Relaxed structures: R-3 MgPSe3(0001) on I-42d CuInS2(101)

4 cells of MgPSe3(0001) on 4 of CuInS2(101), with [10-10] along [010]; the film is strained by −0.7% and −3.1% in the plane and +1.5% along its normal. The learned potential PET-MAD placed the film on the substrate, for up to three pairs of terminations. DFT then relaxed up to 6 Å on each side of the interface, with the rest of the substrate held and the rest of the film rigid, and the same atoms of each slab alone.

The interface (40 Cu, 40 In, 24 Mg, 24 P, 80 S and 72 Se atoms), relaxed in r2SCAN+rVV10:
280
Lattice="-10.9942 0 0 0 -12.3887 0 0 0 57.6" pbc="T T F"
S -9.641 -6.723 7.103
S -4.144 -6.723 7.103
S -6.893 -0.528 7.103
S -1.396 -0.528 7.103
S -6.635 -9.101 8.303
S -1.138 -9.101 8.303
S -9.383 -2.906 8.303
S -3.886 -2.906 8.303
In -7.855 -11.172 8.387
In -2.358 -11.172 8.387
In -10.604 -4.978 8.387
In -5.107 -4.978 8.387
In -8.228 -7.369 8.968
In -2.731 -7.369 8.968
In -10.977 -1.175 8.968
In -5.48 -1.175 8.968
S -9.729 -11.562 9.885
S -4.232 -11.562 9.885
S -6.98 -5.368 9.885
S -1.483 -5.368 9.885
Cu -5.6 -9.716 10.243
Cu -0.102 -9.716 10.243
Cu -8.348 -3.522 10.243
Cu -2.851 -3.522 10.243
S -9.757 -7.928 10.887
S -4.26 -7.928 10.887
S -7.009 -1.733 10.887
S -1.512 -1.733 10.887
Cu -8.227 -12.274 11.489
Cu -2.73 -12.274 11.489
Cu -10.976 -6.079 11.489
Cu -5.479 -6.079 11.489
S -6.885 -10.466 11.999
S -1.388 -10.466 11.999
S -9.634 -4.272 11.999
S -4.137 -4.272 11.999
In -8.246 -8.537 12.747
In -2.748 -8.537 12.747
In -5.497 -2.343 12.747
In 0 -2.343 12.747
S -6.712 -6.684 13.363
S -1.215 -6.684 13.363
S -9.46 -0.489 13.363
S -3.963 -0.489 13.363
In -5.497 -11.024 13.978
In 0 -11.024 13.978
In -8.246 -4.83 13.978
In -2.748 -4.83 13.978
S -9.62 -9.1 14.737
S -4.123 -9.1 14.737
S -6.871 -2.906 14.737
S -1.374 -2.906 14.737
Cu -5.497 -7.317 15.21
Cu 0 -7.317 15.21
Cu -8.246 -1.123 15.21
Cu -2.748 -1.123 15.21
S -7.031 -11.658 15.826
S -1.534 -11.658 15.826
S -9.78 -5.464 15.826
S -4.282 -5.464 15.826
Cu -8.246 -9.805 16.441
Cu -2.748 -9.805 16.441
Cu -5.497 -3.61 16.441
Cu 0 -3.61 16.441
S -6.871 -8.022 16.914
S -1.374 -8.022 16.914
S -9.62 -1.828 16.914
S -4.123 -1.828 16.914
In -5.497 -12.292 17.673
In 0 -12.292 17.673
In -8.246 -6.098 17.673
In -2.748 -6.098 17.673
S -9.46 -10.439 18.289
S -3.963 -10.439 18.289
S -6.712 -4.244 18.289
S -1.215 -4.244 18.289
In -5.497 -8.585 18.905
In 0 -8.585 18.905
In -8.246 -2.391 18.905
In -2.748 -2.391 18.905
S -9.62 -6.661 19.663
S -4.123 -6.661 19.663
S -6.871 -0.467 19.663
S -1.374 -0.467 19.663
Cu -8.246 -11.073 20.136
Cu -2.748 -11.073 20.136
Cu -5.497 -4.878 20.136
Cu 0 -4.878 20.136
S -7.031 -9.219 20.752
S -1.534 -9.219 20.752
S -9.78 -3.025 20.752
S -4.282 -3.025 20.752
Cu -8.246 -7.366 21.368
Cu -2.748 -7.366 21.368
Cu -5.497 -1.171 21.368
Cu 0 -1.171 21.368
S -9.62 -11.777 21.841
S -4.123 -11.777 21.841
S -6.871 -5.583 21.841
S -1.374 -5.583 21.841
In -5.497 -9.853 22.599
In 0 -9.853 22.599
In -8.246 -3.659 22.599
In -2.748 -3.659 22.599
S -9.46 -8 23.215
S -3.963 -8 23.215
S -6.712 -1.805 23.215
S -1.215 -1.805 23.215
In -8.246 -12.341 23.831
In -2.748 -12.341 23.831
In -5.497 -6.146 23.831
In 0 -6.146 23.831
S -6.871 -10.416 24.59
S -1.374 -10.416 24.59
S -9.62 -4.222 24.59
S -4.123 -4.222 24.59
Cu -8.246 -8.633 25.063
Cu -2.748 -8.633 25.063
Cu -5.497 -2.439 25.063
Cu 0 -2.439 25.063
S -7.031 -6.78 25.678
S -1.534 -6.78 25.678
S -9.78 -0.586 25.678
S -4.282 -0.586 25.678
Cu -10.982 -11.117 26.274
Cu -5.491 -11.121 26.278
Cu -8.254 -4.931 26.302
Cu -2.718 -4.909 26.261
S -9.639 -9.317 26.743
S -4.119 -9.344 26.745
S -6.882 -3.136 26.743
S -1.372 -3.13 26.766
In -5.498 -7.438 27.509
In -0.019 -7.421 27.543
In -8.286 -1.258 27.542
In -2.759 -1.237 27.537
S -6.789 -11.739 28.066
S -1.242 -11.735 28.098
S -9.558 -5.489 28.118
S -4 -5.543 28.055
In -8.322 -9.887 28.775
In -2.816 -9.924 28.795
In -5.537 -3.704 28.757
In -0.165 -3.696 28.878
Cu -5.2 -12.156 29.526
S -1.478 -7.92 29.53
S -7.004 -7.847 29.472
S -4.157 -1.763 29.548
S -9.736 -1.709 29.549
Cu -10.666 -11.989 29.624
Cu -2.48 -5.885 29.604
Cu -7.964 -5.746 29.608
Cu -5.531 -9.141 30.312
Cu -8.207 -2.936 30.414
Cu -0.023 -9.12 30.559
S -4.102 -10.658 30.713
S -9.47 -10.569 30.794
S -6.693 -4.394 30.772
S -1.413 -4.411 30.82
Cu -3.06 -2.989 31.039
Se -4.089 -2.854 33.383
Se -5.946 -12.102 33.497
Se -2.283 -12.105 33.51
Se -7.758 -8.99 33.544
Se -0.46 -8.998 33.523
Se -9.619 -5.889 33.466
Se -7.82 -2.778 33.524
Se -0.421 -2.794 33.524
Se -9.624 -12.09 33.576
Se -4.125 -8.947 33.631
Se -5.93 -6.009 33.575
Se -2.29 -6 33.562
P -4.115 -11.069 34.129
P -9.605 -7.97 34.119
P -4.108 -4.944 34.12
P -9.627 -1.768 34.231
Mg -7.785 -4.89 35.213
Mg -0.452 -4.883 35.228
Mg -5.969 -1.762 35.213
Mg -2.268 -1.781 35.213
Mg -7.781 -11.08 35.255
Mg -0.464 -11.091 35.271
Mg -2.298 -7.993 35.34
Mg -5.952 -7.994 35.365
P -4.121 -11.108 36.356
P -9.625 -7.976 36.354
P -4.118 -4.87 36.351
P -9.617 -1.798 36.437
Se -5.955 -3.831 36.933
Se -4.115 -0.822 36.94
Se -9.616 -10.065 36.98
Se -5.948 -10.099 37.02
Se -2.301 -10.08 37.014
Se -7.817 -6.928 37
Se -0.449 -6.941 36.99
Se -9.605 -3.906 36.997
Se -2.292 -3.828 36.956
Se -7.786 -0.75 37.021
Se -0.462 -0.769 37.029
Se -4.114 -6.935 37.055
Se -9.616 -12.161 40.336
Se -5.964 -12.15 40.337
Se -2.274 -12.18 40.334
Se -7.771 -9.083 40.334
Se -4.119 -9.063 40.336
Se -0.467 -9.053 40.337
Se -9.616 -5.966 40.336
Se -5.964 -5.956 40.337
Se -2.274 -5.986 40.334
Se -7.771 -2.888 40.334
Se -4.119 -2.869 40.336
Se -0.467 -2.858 40.337
P -0.454 -11.139 40.96
P -5.951 -8.042 40.96
P -0.454 -4.945 40.96
P -5.951 -1.848 40.96
Mg -7.783 -11.137 42.085
Mg -4.118 -11.142 42.056
Mg -9.615 -8.045 42.056
Mg -2.286 -8.04 42.085
Mg -7.783 -4.943 42.085
Mg -4.118 -4.948 42.056
Mg -9.615 -1.851 42.056
Mg -2.286 -1.846 42.085
P -0.456 -11.143 43.183
P -5.953 -8.046 43.183
P -0.456 -4.949 43.183
P -5.953 -1.852 43.183
Se -9.631 -10.101 43.806
Se -5.936 -10.133 43.805
Se -2.287 -10.117 43.803
Se -7.784 -7.02 43.803
Se -4.134 -7.004 43.806
Se -0.439 -7.036 43.805
Se -9.631 -3.906 43.806
Se -5.936 -3.939 43.805
Se -2.287 -3.923 43.803
Se -7.784 -0.826 43.803
Se -4.134 -0.809 43.806
Se -0.439 -0.842 43.805
Se -9.596 -12.229 47.117
Se -5.949 -12.222 47.118
Se -2.28 -12.2 47.119
Se -7.777 -9.103 47.119
Se -4.099 -9.132 47.117
Se -0.452 -9.125 47.118
Se -9.596 -6.034 47.117
Se -5.949 -6.028 47.118
Se -2.28 -6.005 47.119
Se -7.777 -2.908 47.119
Se -4.099 -2.937 47.117
Se -0.452 -2.931 47.118
P -7.775 -11.191 47.744
P -2.278 -8.094 47.744
P -7.775 -4.996 47.744
P -2.278 -1.899 47.744
Mg -0.446 -11.198 48.845
Mg -5.943 -8.101 48.845
Mg -0.446 -5.003 48.845
Mg -5.943 -1.906 48.845
Mg -4.111 -11.195 48.85
Mg -9.608 -8.098 48.85
Mg -4.111 -5.001 48.85
Mg -9.608 -1.904 48.85
P -7.776 -11.201 49.964
P -2.279 -8.104 49.964
P -7.776 -5.007 49.964
P -2.279 -1.91 49.964
Se -9.6 -10.166 50.585
Se -5.954 -10.164 50.587
Se -2.277 -10.193 50.585
Se -7.774 -7.096 50.585
Se -4.103 -7.069 50.585
Se -0.457 -7.067 50.587
Se -9.6 -3.972 50.585
Se -5.954 -3.97 50.587
Se -2.277 -3.998 50.585
Se -7.774 -0.901 50.585
Se -4.103 -0.874 50.585
Se -0.457 -0.873 50.587

The strained slab of R-3 MgPSe3(0001) alone (24 Mg, 24 P and 72 Se atoms), relaxed in r2SCAN+rVV10:
120
Lattice="-10.9942 0 0 0 -12.3887 0 0 0 30.24" pbc="T T F"
Se -9.636 -12.062 6.599
Se -5.954 -12.091 6.596
Se -2.305 -12.082 6.595
Se -7.803 -8.984 6.595
Se -4.139 -8.964 6.599
Se -0.457 -8.994 6.596
Se -9.636 -5.867 6.598
Se -5.954 -5.896 6.597
Se -2.305 -5.887 6.595
Se -7.803 -2.79 6.595
Se -4.139 -2.769 6.599
Se -0.457 -2.8 6.596
P -4.132 -11.053 7.217
P -9.63 -7.956 7.217
P -4.132 -4.858 7.217
P -9.63 -1.762 7.217
Mg -7.795 -11.057 8.319
Mg -0.471 -11.057 8.337
Mg -5.968 -7.959 8.337
Mg -2.298 -7.96 8.32
Mg -7.795 -4.862 8.32
Mg -0.47 -4.862 8.337
Mg -5.968 -1.765 8.337
Mg -2.297 -1.765 8.32
P -4.132 -11.06 9.443
P -9.63 -7.963 9.443
P -4.134 -4.867 9.444
P -9.63 -1.769 9.444
Se -9.62 -10.053 10.061
Se -5.963 -10.035 10.062
Se -2.311 -10.018 10.065
Se -4.123 -6.957 10.061
Se -7.809 -6.921 10.065
Se -0.466 -6.937 10.063
Se -9.62 -3.859 10.062
Se -5.964 -3.841 10.063
Se -2.312 -3.825 10.064
Se -4.123 -0.762 10.061
Se -7.809 -0.727 10.065
Se -0.466 -0.744 10.063
Se -2.285 -12.154 13.385
Se -9.628 -12.134 13.386
Se -5.975 -12.124 13.388
Se -7.782 -9.057 13.385
Se -4.131 -9.037 13.386
Se -0.478 -9.027 13.388
Se -2.285 -5.96 13.385
Se -9.628 -5.94 13.386
Se -5.975 -5.93 13.388
Se -7.782 -2.862 13.385
Se -4.131 -2.843 13.386
Se -0.478 -2.832 13.388
P -0.466 -11.113 14.011
P -5.963 -8.016 14.011
P -0.466 -4.919 14.011
P -5.963 -1.822 14.011
Mg -7.794 -11.111 15.136
Mg -4.13 -11.116 15.106
Mg -9.627 -8.019 15.106
Mg -2.297 -8.014 15.136
Mg -7.794 -4.917 15.136
Mg -4.13 -4.922 15.106
Mg -9.627 -1.824 15.106
Mg -2.297 -1.819 15.136
P -0.467 -11.117 16.234
P -5.964 -8.02 16.234
P -0.467 -4.923 16.234
P -5.964 -1.825 16.234
Se -9.642 -10.075 16.857
Se -5.947 -10.107 16.856
Se -2.299 -10.091 16.854
Se -7.796 -6.994 16.854
Se -4.145 -6.978 16.857
Se -0.45 -7.01 16.856
Se -9.642 -3.88 16.857
Se -5.947 -3.913 16.856
Se -2.299 -3.897 16.854
Se -7.796 -0.8 16.854
Se -4.145 -0.783 16.857
Se -0.45 -0.816 16.856
Se -9.608 -12.203 20.168
Se -5.961 -12.196 20.169
Se -2.292 -12.174 20.17
Se -7.789 -9.076 20.17
Se -4.111 -9.105 20.168
Se -0.464 -9.099 20.169
Se -9.608 -6.008 20.168
Se -5.961 -6.002 20.169
Se -2.292 -5.979 20.17
Se -7.789 -2.882 20.17
Se -4.111 -2.911 20.168
Se -0.464 -2.905 20.169
P -7.787 -11.165 20.795
P -2.289 -8.067 20.795
P -7.787 -4.97 20.795
P -2.289 -1.873 20.795
Mg -4.123 -11.169 21.901
Mg -0.457 -11.171 21.896
Mg -9.62 -8.072 21.901
Mg -5.954 -8.074 21.896
Mg -4.123 -4.975 21.901
Mg -0.457 -4.977 21.896
Mg -9.62 -1.878 21.901
Mg -5.954 -1.88 21.896
P -7.788 -11.175 23.015
P -2.291 -8.078 23.015
P -7.788 -4.981 23.015
P -2.291 -1.884 23.015
Se -2.289 -10.167 23.636
Se -9.612 -10.14 23.636
Se -5.965 -10.138 23.637
Se -7.786 -7.069 23.636
Se -4.115 -7.043 23.636
Se -0.468 -7.041 23.637
Se -2.289 -3.972 23.636
Se -9.612 -3.946 23.636
Se -5.965 -3.944 23.637
Se -7.786 -0.875 23.636
Se -4.115 -0.848 23.636
Se -0.468 -0.847 23.637

The interface (40 Cu, 40 In, 24 Mg, 24 P, 80 S and 72 Se atoms), relaxed in r2SCAN+rVV10:
280
Lattice="-10.9942 0 0 0 -12.3887 0 0 0 57.6" pbc="T T F"
S -9.529 -10.331 6.924
S -4.032 -10.331 6.924
S -6.781 -4.136 6.924
S -1.284 -4.136 6.924
Cu -5.503 -11.726 7.561
Cu -0.006 -11.726 7.561
Cu -8.252 -5.532 7.561
Cu -2.755 -5.532 7.561
Cu -10.684 -8.969 8.212
Cu -5.187 -8.969 8.212
Cu -7.936 -2.775 8.212
Cu -2.439 -2.775 8.212
S -9.752 -6.821 8.391
S -4.255 -6.821 8.391
S -7.004 -0.626 8.391
S -1.507 -0.626 8.391
In -8.35 -10.948 8.972
In -2.852 -10.948 8.972
In -5.601 -4.754 8.972
In -0.104 -4.754 8.972
S -6.77 -9.151 9.756
S -1.273 -9.151 9.756
S -9.519 -2.957 9.756
S -4.022 -2.957 9.756
In -8.245 -7.235 10.34
In -2.747 -7.235 10.34
In -10.993 -1.04 10.34
In -5.496 -1.04 10.34
S -9.6 -11.53 11.079
S -4.103 -11.53 11.079
S -6.851 -5.336 11.079
S -1.354 -5.336 11.079
Cu -10.981 -9.76 11.562
Cu -5.484 -9.76 11.562
Cu -8.233 -3.566 11.562
Cu -2.736 -3.566 11.562
S -9.78 -7.903 12.174
S -4.282 -7.903 12.174
S -7.031 -1.709 12.174
S -1.534 -1.709 12.174
Cu -8.246 -12.244 12.79
Cu -2.748 -12.244 12.79
Cu -5.497 -6.05 12.79
Cu 0 -6.05 12.79
S -6.871 -10.461 13.262
S -1.374 -10.461 13.262
S -9.62 -4.267 13.262
S -4.123 -4.267 13.262
In -8.246 -8.537 14.021
In -2.748 -8.537 14.021
In -5.497 -2.343 14.021
In 0 -2.343 14.021
S -6.712 -6.684 14.637
S -1.215 -6.684 14.637
S -9.46 -0.489 14.637
S -3.963 -0.489 14.637
In -5.497 -11.024 15.253
In 0 -11.024 15.253
In -8.246 -4.83 15.253
In -2.748 -4.83 15.253
S -9.62 -9.1 16.012
S -4.123 -9.1 16.012
S -6.871 -2.906 16.012
S -1.374 -2.906 16.012
Cu -5.497 -7.317 16.484
Cu 0 -7.317 16.484
Cu -8.246 -1.123 16.484
Cu -2.748 -1.123 16.484
S -7.031 -11.658 17.1
S -1.534 -11.658 17.1
S -9.78 -5.464 17.1
S -4.282 -5.464 17.1
Cu -8.246 -9.805 17.716
Cu -2.748 -9.805 17.716
Cu -5.497 -3.61 17.716
Cu 0 -3.61 17.716
S -6.871 -8.022 18.189
S -1.374 -8.022 18.189
S -9.62 -1.828 18.189
S -4.123 -1.828 18.189
In -5.497 -12.292 18.948
In 0 -12.292 18.948
In -8.246 -6.098 18.948
In -2.748 -6.098 18.948
S -9.46 -10.439 19.563
S -3.963 -10.439 19.563
S -6.712 -4.244 19.563
S -1.215 -4.244 19.563
In -5.497 -8.585 20.179
In 0 -8.585 20.179
In -8.246 -2.391 20.179
In -2.748 -2.391 20.179
S -9.62 -6.661 20.938
S -4.123 -6.661 20.938
S -6.871 -0.467 20.938
S -1.374 -0.467 20.938
Cu -8.246 -11.073 21.411
Cu -2.748 -11.073 21.411
Cu -5.497 -4.878 21.411
Cu 0 -4.878 21.411
S -7.031 -9.219 22.027
S -1.534 -9.219 22.027
S -9.78 -3.025 22.027
S -4.282 -3.025 22.027
Cu -8.246 -7.366 22.642
Cu -2.748 -7.366 22.642
Cu -5.497 -1.171 22.642
Cu 0 -1.171 22.642
S -9.62 -11.777 23.115
S -4.123 -11.777 23.115
S -6.871 -5.583 23.115
S -1.374 -5.583 23.115
In -5.497 -9.853 23.874
In 0 -9.853 23.874
In -8.246 -3.659 23.874
In -2.748 -3.659 23.874
S -9.46 -8 24.49
S -3.963 -8 24.49
S -6.712 -1.805 24.49
S -1.215 -1.805 24.49
In -8.246 -12.341 25.105
In -2.748 -12.341 25.105
In -5.497 -6.146 25.105
In 0 -6.146 25.105
S -6.877 -10.417 25.866
S -1.391 -10.41 25.863
S -9.63 -4.22 25.865
S -4.137 -4.219 25.863
Cu -8.246 -8.618 26.358
Cu -2.763 -8.613 26.37
Cu -5.501 -2.414 26.366
Cu -0.012 -2.427 26.364
S -7.01 -6.772 26.957
S -1.522 -6.762 26.955
S -9.768 -0.576 26.95
S -4.26 -0.568 26.961
Cu -5.579 -11.174 27.626
Cu -0.095 -11.188 27.612
Cu -8.327 -4.988 27.612
Cu -2.852 -4.99 27.627
S -9.726 -9.338 27.966
S -4.23 -9.317 27.999
S -6.969 -3.139 27.985
S -1.496 -3.133 27.975
In -10.959 -7.32 28.843
In -5.481 -7.296 28.878
In -8.228 -1.129 28.852
In -2.706 -1.097 28.864
In -7.887 -9.738 29.505
In -10.644 -3.56 29.495
In -5.128 -3.503 29.533
S -6.637 -11.792 29.557
S -1.125 -11.752 29.57
In -2.399 -9.707 29.552
S -9.369 -5.597 29.552
S -3.888 -5.568 29.582
S -6.919 -7.946 30.716
S -1.403 -7.891 30.704
S -9.703 -1.738 30.675
S -4.161 -1.685 30.71
Se -4.247 -9.649 33.61
Se -9.754 -6.572 33.635
Se -7.91 -3.478 33.644
Se -0.564 -3.481 33.621
Se -2.4 -0.36 33.65
Se -7.933 -9.699 33.665
Se -0.57 -9.72 33.695
Se -6.064 -6.558 33.661
Se -2.43 -6.557 33.664
Se -4.255 -3.464 33.654
Se -6.08 -0.378 33.653
Se -9.75 -0.324 33.726
P -4.244 -11.738 34.251
P -9.753 -8.654 34.284
P -4.248 -5.537 34.314
P -9.736 -2.437 34.258
Mg -7.904 -11.745 35.421
Mg -6.079 -8.638 35.367
Mg -2.413 -8.639 35.369
Mg -0.587 -5.551 35.38
Mg -7.913 -5.546 35.373
Mg -6.082 -2.45 35.388
Mg -2.414 -2.448 35.356
Mg -0.584 -11.742 35.455
P -4.247 -11.735 36.483
P -9.741 -8.645 36.512
P -4.25 -5.543 36.529
P -9.745 -2.467 36.489
Se -6.07 -10.701 37.111
Se -2.438 -10.689 37.127
Se -7.913 -7.604 37.113
Se -4.241 -7.643 37.119
Se -0.581 -7.616 37.121
Se -9.74 -4.557 37.105
Se -6.082 -4.515 37.137
Se -2.421 -4.497 37.125
Se -0.586 -1.455 37.122
Se -7.925 -1.433 37.13
Se -4.235 -1.438 37.101
Se -9.725 -10.726 37.161
Se -7.894 -9.74 40.466
Se -4.242 -9.721 40.467
Se -0.59 -9.71 40.468
Se -9.739 -6.623 40.467
Se -6.087 -6.613 40.468
Se -2.397 -6.643 40.466
Se -7.894 -3.546 40.466
Se -4.242 -3.526 40.467
Se -0.59 -3.516 40.468
Se -9.739 -0.429 40.467
Se -6.087 -0.419 40.468
Se -2.397 -0.449 40.466
P -0.577 -11.796 41.091
P -6.074 -8.699 41.091
P -0.577 -5.602 41.091
P -6.074 -2.505 41.091
Mg -7.906 -11.794 42.217
Mg -4.241 -11.799 42.187
Mg -9.738 -8.702 42.187
Mg -2.409 -8.697 42.217
Mg -7.906 -5.6 42.217
Mg -4.241 -5.605 42.187
Mg -9.738 -2.508 42.187
Mg -2.409 -2.503 42.217
P -0.579 -11.8 43.314
P -6.076 -8.703 43.314
P -0.579 -5.606 43.314
P -6.076 -2.509 43.314
Se -9.754 -10.758 43.938
Se -6.059 -10.791 43.937
Se -2.41 -10.775 43.934
Se -7.907 -7.678 43.934
Se -4.256 -7.661 43.938
Se -0.562 -7.693 43.937
Se -9.754 -4.564 43.938
Se -6.059 -4.596 43.937
Se -2.41 -4.58 43.934
Se -7.907 -1.483 43.934
Se -4.256 -1.467 43.938
Se -0.562 -1.499 43.937
Se -7.9 -9.76 47.25
Se -4.222 -9.789 47.248
Se -0.575 -9.782 47.249
Se -9.719 -6.692 47.248
Se -6.072 -6.685 47.249
Se -2.403 -6.663 47.25
Se -7.9 -3.566 47.25
Se -4.222 -3.594 47.248
Se -0.575 -3.588 47.249
Se -9.719 -0.497 47.248
Se -6.072 -0.491 47.249
Se -2.403 -0.468 47.25
P -7.898 -11.848 47.875
P -2.401 -8.751 47.875
P -7.898 -5.654 47.875
P -2.401 -2.556 47.875
Mg -4.234 -11.852 48.982
Mg -0.569 -11.855 48.976
Mg -9.731 -8.755 48.982
Mg -6.066 -8.758 48.976
Mg -4.234 -5.658 48.982
Mg -0.569 -5.66 48.976
Mg -9.731 -2.561 48.982
Mg -6.066 -2.563 48.976
P -7.899 -11.858 50.095
P -2.402 -8.761 50.095
P -7.899 -5.664 50.095
P -2.402 -2.567 50.095
Se -9.723 -10.823 50.716
Se -6.077 -10.822 50.718
Se -2.4 -10.85 50.716
Se -7.897 -7.753 50.716
Se -4.226 -7.726 50.716
Se -0.58 -7.724 50.718
Se -2.4 -4.656 50.716
Se -9.723 -4.629 50.716
Se -6.077 -4.627 50.718
Se -7.897 -1.558 50.716
Se -4.226 -1.532 50.716
Se -0.58 -1.53 50.718
